Relaxed surfaces of Y2SbTe2 (Ibam)

Miller indices refer to the conventional cell with roughly a = 8.8 Å, b = 11.8 Å, c = 6.0 Å. A slab's termination, or an adsorbate's site, needn't be the most stable one. Unless it was free, the lattice is the bulk crystal's, which may come from another functional.

A (010) slab (4 Sb, 8 Te and 8 Y atoms), relaxed in r2SCAN:
20
Lattice="6.0141 0 0 0 8.9994 0 0 0 24.4662" pbc="T T F"
Te 3.007 1.138 7.602
Te 0 7.861 7.602
Y 0 1.949 8.156
Y 3.007 7.05 8.156
Sb 1.504 4.5 9.166
Sb 4.511 4.5 9.166
Y 3.007 2.088 10.58
Y 0 6.911 10.58
Te 0 1.111 11.082
Te 3.007 7.888 11.082
Te 3.007 3.388 13.384
Te 0 5.611 13.384
Y 0 2.411 13.887
Y 3.007 6.588 13.887
Sb 1.504 0 15.3
Sb 4.511 0 15.3
Y 3.007 2.551 16.311
Y 0 6.449 16.311
Te 0 3.361 16.864
Te 3.007 5.638 16.864

A (110) slab (4 Sb, 8 Te and 8 Y atoms), relaxed in r2SCAN with the first 8 atoms held:
20
Lattice="6.0141 0 0 3.007 7.3464 0 0 0 28.4527" pbc="T T F"
Sb 1.504 1.834 12.042
Sb 4.511 1.834 12.042
Y 3.007 6.652 13.137
Te 6.014 5.779 13.689
Y 3.007 1.405 14.764
Te 3.007 4.414 15.451
Te 6.014 1.088 15.746
Y 6.014 4.098 16.433
Te 6.014 3.026 8.142
Te 6.014 6.92 8.74
Y 3.007 2.451 9.272
Y 6.014 0.459 9.6
Te 3.007 5.064 10.617
Y 6.014 4.413 10.963
Te 6.014 7.045 17.455
Y 3.007 6.149 18.145
Sb 4.588 3.582 19.175
Sb 7.44 3.582 19.175
Y 3.007 1.126 20.102
Te 6.014 0.204 20.757

A (100) slab (12 Sb, 24 Te and 24 Y atoms), relaxed in r2SCAN:
60
Lattice="11.6141 0 0 0 12.0282 0 0 0 28.7991" pbc="T T F"
Sb 0.23 4.339 7.54
Sb 0.231 1.64 7.555
Te 7.419 3 8.716
Te 4.144 6.015 8.709
Te 7.401 9.023 8.677
Te 4.142 12.022 8.714
Y 4.536 3.001 9.848
Y 7.014 5.971 9.84
Y 7.006 0.04 9.867
Y 10.311 3.001 9.925
Y 4.481 9.024 9.868
Y 1.358 0.135 9.998
Y 1.353 5.867 9.963
Te 1.304 9.018 9.995
Y 9.883 9.021 10.416
Te 9.94 6.014 10.84
Te 9.937 12.024 10.854
Te 1.716 3.006 11.087
Sb 5.806 4.498 12.234
Sb 5.801 7.528 12.217
Sb 5.776 10.52 12.238
Sb 5.79 1.507 12.255
Te 1.706 6.119 13.13
Te 9.933 3.007 13.193
Te 1.691 11.928 13.171
Te 9.913 9.02 13.401
Y 10.271 0.023 14.189
Y 1.354 3.004 14.186
Y 10.351 5.99 14.157
Y 1.353 9.023 14.267
Y 4.455 6.012 14.532
Y 4.453 0.003 14.613
Y 7.15 2.984 14.61
Y 7.07 9.045 14.642
Te 7.508 6.016 15.398
Te 7.489 0 15.607
Te 4.116 3.107 15.628
Te 4.101 8.917 15.669
Sb 0.017 1.5 16.545
Sb 0.031 4.515 16.562
Sb 0.006 7.507 16.582
Sb 0.001 10.537 16.565
Te 4.091 0.001 17.712
Te 7.484 3.011 17.945
Te 7.481 9.021 17.959
Y 7.539 6.015 18.383
Y 4.449 2.872 18.801
Te 4.503 6.017 18.804
Y 4.454 9.168 18.836
Y 7.111 0.006 18.874
Y 10.415 2.967 18.932
Y 1.326 6.011 18.931
Y 1.271 0.006 18.951
Y 10.407 9.064 18.959
Te 10.002 0.007 20.083
Te 1.666 3.013 20.085
Te 10.02 6.012 20.122
Te 1.663 9.02 20.09
Sb 5.576 1.367 21.244
Sb 5.577 10.696 21.259
